Computed properties of Hg3NCl3 (Pm)

This crystal was derived from Hg3PI3 (Pm; itself a constructed crystal) by replacing P by N, then replacing I by Cl.

Method
Our DFT code relaxed the cell in HSE06, with our DFT code's soft PAW datasets, plane waves to 420 eV, Gaussian smearing of 0.02 eV. A copy was also relaxed with r2SCAN (our DFT code) and the hybrid HISS+SOC (our DFT code).

Computing times, on virtual CPUs of a shared AMD EPYC server
Method | k-points | One run
HSE06 (our DFT code) | 4×6×4 | 2.5 min on 2 CPUs
r2SCAN (our DFT code) | 4×6×4 | 1.8 min on 1 CPU
HISS+SOC (our DFT code) | 3×4×3 | 3.5 min on 4 CPUs
One run is the wall time to compute the 7-atom cell from scratch, at fixed geometry with those k-points, plus any analysis of its bands, orbitals and charges, which differs between methods. Semilocal runs correct the energies, forces and stresses of HISS+SOC (our DFT code) for a coarse k-mesh, and a single run's time leaves them out.

A machine-learned potential finds that this structure, once disturbed, distorts and gains at least 10 meV per atom. HISS is a doubly range-separated hybrid on PBE, with exact exchange only at middle range.

Structure
The crystal is monoclinic (Pm). Its primitive cell in JSON:
{"lattice_angstrom": [[6.8096, 0.0, 0.0571], [0.0, 4.0308, 0.0], [0.0386, 0.0, 6.5185]], "species": ["N", "Cl", "Cl", "Cl", "Hg", "Hg", "Hg"], "fractional": [[0.8327, 0.0, 0.3018], [0.3362, 0.0, 0.8493], [0.8346, 0.5, 0.8309], [0.3367, 0.5, 0.3173], [0.073, 0.0, 0.0977], [0.5872, 0.0, 0.1087], [0.8342, 0.5, 0.4318]]}

Properties
Method | Band gap (eV) | Formation energy (eV/atom) | Volume per atom (Å³) | Harmonic-mean electron mass (m_e)
HSE06 | 1.67 | −0.144 | 25.56 | n/a
r2SCAN | 0.95 | −0.221 | 25.06 | 0.210
HISS+SOC | 2.32 | n/a | 24.94 | 0.304

In HSE06 the gap is nearly direct. r2SCAN+rVV10 in our DFT code has no result, as its relaxation didn't settle in 14 steps.

Stability
At 0 K, HSE06 finds no imaginary vibration at the zone centre, though PBEsol in our DFT code finds a vibration that is very soft or unstable. SOGGA in the program VASP relaxes the crystal into a higher symmetry, or very nearly so.